Relaxed surfaces of Y2CoAl4Ge2 (I4/mmm)

Miller indices refer to the conventional cell with roughly a = 4.1 Å, c = 19.4 Å. A slab's termination, or an adsorbate's site, needn't be the most stable one. Unless it was free, the lattice is the bulk crystal's, which may come from another functional.

A (001) slab (8 Al, 2 Co, 4 Ge and 4 Y atoms), relaxed in r2SCAN:
18
Lattice="4.114 0 0 0 4.114 0 0 0 32.1814" pbc="T T F"
Y 0 0 7.782
Ge 2.057 2.057 8.021
Al 2.057 0 9.979
Al 0 2.057 9.979
Co 0 0 11.19
Al 2.057 0 12.516
Al 0 2.057 12.516
Ge 2.057 2.057 14.382
Y 0 0 14.836
Y 2.057 2.057 17.346
Ge 0 0 17.799
Al 2.057 0 19.665
Al 0 2.057 19.665
Co 2.057 2.057 20.992
Al 2.057 0 22.202
Al 0 2.057 22.202
Ge 0 0 24.161
Y 2.057 2.057 24.399
